Relaxed crystal structures

Sr4Bi2Se (I-42d), relaxed in r2SCAN:
{"group": "I-42d", "cell": {"a": 9.911, "c": 10.093}, "sites": [["Sr", "16e", 0.0703, 0.3128, 0.9441], ["Bi", "8d", 0.3713, 0.25, 0.125], ["Se", "4a", 0, 0, 0]]}

Ba4Bi2Se (I-42d), relaxed in r2SCAN:
{"group": "I-42d", "cell": {"a": 10.448, "c": 10.539}, "sites": [["Ba", "16e", 0.0696, 0.313, 0.9449], ["Bi", "8d", 0.3743, 0.25, 0.125], ["Se", "4a", 0, 0, 0]]}

Ba8Bi3SbSe2 (C2), relaxed in r2SCAN:
{"group": "I2", "cell": {"a": 10.428, "b": 10.414, "c": 10.508, "beta": 90.14}, "sites": [["Ba", "4c", 0.8179, 0.313, 0.57], ["Ba", "4c", 0.6797, 0.6843, 0.5701], ["Ba", "4c", 0.062, 0.9288, 0.6827], ["Ba", "4c", 0.4365, 0.0698, 0.6791], ["Bi", "4c", 0.1244, 0.2493, 0.7499], ["Bi", "2b", 0, 0.6252, 0.5], ["Sb", "2a", 0, 0.8723, 0], ["Se", "4c", 0.7493, -0.001, 0.6273]]}

Ba8Bi3AsSe2 (C2), relaxed in r2SCAN:
{"group": "I2", "cell": {"a": 10.353, "b": 10.346, "c": 10.405, "beta": 90.94}, "sites": [["Ba", "4c", 0.8108, 0.313, 0.5683], ["Ba", "4c", 0.6799, 0.681, 0.5721], ["Ba", "4c", 0.0559, 0.923, 0.6959], ["Ba", "4c", 0.4333, 0.0684, 0.6755], ["Bi", "4c", 0.1237, 0.246, 0.7499], ["Bi", "2b", 0, 0.6233, 0.5], ["As", "2a", 0, 0.8627, 0], ["Se", "4c", 0.7458, -0.0032, 0.6345]]}

Sr4Bi2Se (Pbam), relaxed in r2SCAN:
{"group": "Pbam", "cell": {"a": 8.37, "b": 13.323, "c": 4.924}, "sites": [["Sr", "4h", 0.2395, 0.0499, 0.5], ["Sr", "4g", 0.3632, 0.2902, 0], ["Bi", "4h", 0.0878, 0.3162, 0.5], ["Se", "2a", 0, 0, 0]]}

Ba6Ca2Bi3AsSe2 (C2), relaxed in r2SCAN:
{"group": "I2", "cell": {"a": 10.524, "b": 9.943, "c": 10.319, "beta": 93.8}, "sites": [["Ba", "4c", 0.8118, 0.313, 0.5674], ["Ba", "4c", 0.6834, 0.6869, 0.5658], ["Ca", "4c", 0.006, 0.9307, 0.7159], ["Ba", "4c", 0.415, 0.0676, 0.6789], ["Bi", "4c", 0.1113, 0.2278, 0.7398], ["Bi", "2b", 0, 0.6699, 0.5], ["As", "2a", 0, 0.8642, 0], ["Se", "4c", 0.7311, 0.0026, 0.6592]]}

Ba8Bi3AsSe2 (C2), relaxed in HSEsol:
{"group": "I2", "cell": {"a": 10.201, "b": 10.195, "c": 10.256, "beta": 90.93}, "sites": [["Ba", "4c", 0.8117, 0.313, 0.5694], ["Ba", "4c", 0.6789, 0.6786, 0.5728], ["Ba", "4c", 0.057, 0.9218, 0.6944], ["Ba", "4c", 0.4327, 0.0685, 0.6744], ["Bi", "4c", 0.1244, 0.2457, 0.75], ["Bi", "2b", 0, 0.6219, 0.5], ["As", "2a", 0, 0.8641, 0], ["Se", "4c", 0.7459, -0.004, 0.6337]]}

Ba8Bi3AsSe2 (P1), relaxed in r2SCAN:
{"group": "P1", "cell": {"a": 8.961, "b": 8.946, "c": 8.962, "alpha": 109.4, "beta": 109.42, "gamma": 109.36}, "sites": [["Ba", "1a", 0.12, 0.12, 0.12], ["Ba", "1a", 0.4613, -0.0439, 0.3363], ["Ba", "1a", 0.3361, 0.4617, -0.0289], ["Ba", "1a", -0.0313, 0.3357, 0.4603], ["Ba", "1a", 0.6012, 0.5985, 0.6006], ["Ba", "1a", 0.4804, -0.0224, 0.8365], ["Ba", "1a", 0.8544, 0.479, -0.0082], ["Ba", "1a", -0.0073, 0.8377, 0.4778], ["Bi", "1a", 0.7253, 0.8441, 0.0987], ["Bi", "1a", 0.1017, 0.7228, 0.848], ["Bi", "1a", 0.8526, 0.0955, 0.7212], ["As", "1a", 0.2275, 0.5934, 0.3503], ["Se", "1a", 0.3525, 0.2197, 0.5999], ["Se", "1a", 0.5984, 0.3449, 0.2214]]}

Ba8Bi3AsSe2 (P21/m), relaxed in r2SCAN:
{"group": "P2_1/m", "cell": {"a": 13.82, "b": 4.983, "c": 17.236, "beta": 89.96}, "sites": [["Ba", "2e", 0.2309, 0.25, 0.1878], ["Ba", "2e", 0.745, 0.25, 0.2964], ["Ba", "2e", 0.1569, 0.25, 0.4837], ["Ba", "2e", 0.6624, 0.25, 0.0138], ["Ba", "2e", 0.49, 0.25, 0.7935], ["Ba", "2e", -0.0125, 0.25, 0.7156], ["Ba", "2e", 0.4317, 0.25, 0.4119], ["Ba", "2e", 0.9409, 0.25, 0.0775], ["Bi", "2e", 0.7406, 0.25, 0.6558], ["Bi", "2e", 0.2362, 0.25, 0.8563], ["Bi", "2e", 0.3838, 0.25, 0.6091], ["As", "2e", 0.8928, 0.25, 0.892], ["Se", "2e", 0.4402, 0.25, 0.1001], ["Se", "2e", 0.9438, 0.25, 0.3948]]}
